Relaxed surfaces of Nd2Al8Fe9 (R-3m)

Miller indices refer to the conventional cell with roughly a = 8.8 Å, c = 12.7 Å. A slab's termination, or an adsorbate's site, needn't be the most stable one. Unless it was free, the lattice is the bulk crystal's, which may come from another functional.

A (10-11) slab with N added as an adsorbate (32 Al, 36 Fe, 1 N and 8 Nd atoms, net moment 68.3 μB), relaxed in RPBE with the first 53 atoms held:
77
Lattice="6.6618 0 0 1.4738 13.2418 0 0 0 28.696" pbc="T T F"
Fe 0.961 6.823 6.736
Nd 5.255 4.695 7.263
Nd 5.947 11.294 7.33
Fe 4.951 1.483 7.716
Fe 1.959 4.842 7.692
Al 3.303 7.112 7.737
Fe 5.766 8.043 7.695
Al 1.508 9.108 7.735
Fe 2.772 11.375 7.723
Al 2.521 0.459 7.768
Al 0.738 2.476 7.766
Fe 3.094 2.77 8.724
Fe 3.859 9.41 8.751
Al 7.931 13.05 9.031
Al 7.121 6.378 9.154
Fe 4.095 0.667 9.797
Al 5.545 2.797 9.791
Fe 1.12 3.979 9.811
Al 3.385 5.193 9.78
Fe 4.8 7.287 9.808
Al 6.287 9.392 9.795
Fe 1.848 10.6 9.796
Al 4.113 11.839 9.808
Al 1.687 1.502 10.544
Al 2.422 8.135 10.565
Fe 6.518 11.791 10.849
Fe 5.758 5.156 10.884
Al 5.577 0.876 11.831
Al 1.484 5.434 11.84
Al 6.299 7.494 11.843
Al 2.224 12.06 11.837
Fe 6.834 3.106 12.016
Fe 3.838 6.444 12.017
Fe 7.566 9.729 12.015
Fe 4.587 13.067 12.018
Nd 3.639 3.255 12.171
Nd 4.379 9.879 12.176
Fe 1.111 0.99 13.094
Fe 1.836 7.609 13.102
Nd 5.971 5.344 14.025
Nd 6.704 11.962 14.02
Fe 5.772 2.155 14.179
Fe 2.776 5.493 14.18
Fe 6.497 8.774 14.178
Fe 3.517 12.112 14.18
Al 3.311 1.105 14.353
Al 1.463 3.165 14.356
Al 4.032 7.723 14.365
Al 2.198 9.781 14.359
Fe 3.851 3.443 15.312
Fe 4.565 10.05 15.346
Al 0.526 0.464 15.631
Al 1.261 7.097 15.652
Fe 4.813 1.317 16.388
Al 6.214 3.44 16.443
Fe 1.826 4.633 16.385
Al 4.089 5.788 16.403
Fe 5.516 7.936 16.39
Al 6.967 10.001 16.386
Fe 2.577 11.235 16.4
Al 4.791 12.452 16.401
Al 2.451 2.184 17.025
Al 3.156 8.802 17.158
Fe 7.215 12.423 17.416
Fe 6.538 5.852 17.48
Al 6.363 1.503 18.4
Al 2.225 6.22 18.372
Al 7.056 8.162 18.442
Fe 3.873 0.535 18.514
Fe 4.646 7.134 18.465
Fe 1.634 10.465 18.465
Al 2.903 12.718 18.452
Fe 1.023 3.851 18.556
Nd 5.125 10.565 18.879
Nd 4.319 3.932 18.995
Fe 1.981 1.735 19.43
N 2.158 3.408 19.87

A (10-11) slab with N added as an adsorbate (32 Al, 36 Fe, 1 N and 8 Nd atoms, net moment 69.2 μB), relaxed in RPBE with the first 53 atoms held:
77
Lattice="6.6618 0 0 1.4738 13.2418 0 0 0 28.696" pbc="T T F"
Fe 0.961 6.823 6.736
Nd 5.255 4.695 7.263
Nd 5.947 11.294 7.33
Fe 4.951 1.483 7.716
Fe 1.959 4.842 7.692
Al 3.303 7.112 7.737
Fe 5.766 8.043 7.695
Al 1.508 9.108 7.735
Fe 2.772 11.375 7.723
Al 2.521 0.459 7.768
Al 0.738 2.476 7.766
Fe 3.094 2.77 8.724
Fe 3.859 9.41 8.751
Al 7.931 13.05 9.031
Al 7.121 6.378 9.154
Fe 4.095 0.667 9.797
Al 5.545 2.797 9.791
Fe 1.12 3.979 9.811
Al 3.385 5.193 9.78
Fe 4.8 7.287 9.808
Al 6.287 9.392 9.795
Fe 1.848 10.6 9.796
Al 4.113 11.839 9.808
Al 1.687 1.502 10.544
Al 2.422 8.135 10.565
Fe 6.518 11.791 10.849
Fe 5.758 5.156 10.884
Al 5.577 0.876 11.831
Al 1.484 5.434 11.84
Al 6.299 7.494 11.843
Al 2.224 12.06 11.837
Fe 6.834 3.106 12.016
Fe 3.838 6.444 12.017
Fe 7.566 9.729 12.015
Fe 4.587 13.067 12.018
Nd 3.639 3.255 12.171
Nd 4.379 9.879 12.176
Fe 1.111 0.99 13.094
Fe 1.836 7.609 13.102
Nd 5.971 5.344 14.025
Nd 6.704 11.962 14.02
Fe 5.772 2.155 14.179
Fe 2.776 5.493 14.18
Fe 6.497 8.774 14.178
Fe 3.517 12.112 14.18
Al 3.311 1.105 14.353
Al 1.463 3.165 14.356
Al 4.032 7.723 14.365
Al 2.198 9.781 14.359
Fe 3.851 3.443 15.312
Fe 4.565 10.05 15.346
Al 0.526 0.464 15.631
Al 1.261 7.097 15.652
Fe 4.833 1.332 16.352
Al 6.227 3.424 16.413
Fe 1.833 4.617 16.39
Al 4.067 5.795 16.409
Fe 5.511 7.913 16.398
Al 6.929 10.008 16.403
Fe 2.583 11.229 16.42
Al 4.793 12.46 16.389
Al 2.492 2.199 17.08
Al 3.219 8.822 17.217
Fe 7.204 12.431 17.419
Fe 6.527 5.826 17.484
Al 6.355 1.5 18.4
Al 2.202 6.124 18.443
Al 7.022 8.141 18.449
Fe 3.937 0.544 18.472
Fe 0.992 3.755 18.508
Fe 4.644 7.074 18.491
Fe 1.583 10.388 18.458
Al 2.754 12.611 18.508
Nd 4.354 3.87 18.926
Nd 5.126 10.77 19.028
Fe 1.99 1.559 19.496
N 4.208 13.03 19.686

A (10-11) slab (32 Al, 36 Fe and 8 Nd atoms, net moment 69.6 μB), relaxed in RPBE with the first 53 atoms held:
76
Lattice="6.6618 0 0 1.4738 13.2418 0 0 0 28.696" pbc="T T F"
Fe 0.961 6.823 6.736
Nd 5.255 4.695 7.263
Nd 5.947 11.294 7.33
Fe 4.951 1.483 7.716
Fe 1.959 4.842 7.692
Al 3.303 7.112 7.737
Fe 5.766 8.043 7.695
Al 1.508 9.108 7.735
Fe 2.772 11.375 7.723
Al 2.521 0.459 7.768
Al 0.738 2.476 7.766
Fe 3.094 2.77 8.724
Fe 3.859 9.41 8.751
Al 7.931 13.05 9.031
Al 7.121 6.378 9.154
Fe 4.095 0.667 9.797
Al 5.545 2.797 9.791
Fe 1.12 3.979 9.811
Al 3.385 5.193 9.78
Fe 4.8 7.287 9.808
Al 6.287 9.392 9.795
Fe 1.848 10.6 9.796
Al 4.113 11.839 9.808
Al 1.687 1.502 10.544
Al 2.422 8.135 10.565
Fe 6.518 11.791 10.849
Fe 5.758 5.156 10.884
Al 5.577 0.876 11.831
Al 1.484 5.434 11.84
Al 6.299 7.494 11.843
Al 2.224 12.06 11.837
Fe 6.834 3.106 12.016
Fe 3.838 6.444 12.017
Fe 7.566 9.729 12.015
Fe 4.587 13.067 12.018
Nd 3.639 3.255 12.171
Nd 4.379 9.879 12.176
Fe 1.111 0.99 13.094
Fe 1.836 7.609 13.102
Nd 5.971 5.344 14.025
Nd 6.704 11.962 14.02
Fe 5.772 2.155 14.179
Fe 2.776 5.493 14.18
Fe 6.497 8.774 14.178
Fe 3.517 12.112 14.18
Al 3.311 1.105 14.353
Al 1.463 3.165 14.356
Al 4.032 7.723 14.365
Al 2.198 9.781 14.359
Fe 3.851 3.443 15.312
Fe 4.565 10.05 15.346
Al 0.526 0.464 15.631
Al 1.261 7.097 15.652
Fe 4.811 1.313 16.387
Al 6.222 3.408 16.415
Fe 1.827 4.623 16.384
Al 4.066 5.802 16.405
Fe 5.516 7.933 16.401
Al 6.97 10.005 16.388
Fe 2.574 11.243 16.4
Al 4.798 12.449 16.402
Al 2.489 2.222 17.039
Al 3.151 8.79 17.158
Fe 6.517 5.831 17.474
Fe 7.227 12.435 17.45
Al 2.21 6.127 18.426
Al 7.088 8.14 18.434
Fe 3.84 0.559 18.498
Al 6.308 1.491 18.456
Fe 0.992 3.756 18.498
Fe 4.658 7.117 18.478
Fe 1.65 10.464 18.474
Al 2.913 12.733 18.464
Nd 4.353 3.903 18.931
Nd 5.133 10.543 18.864
Fe 1.985 1.777 19.46
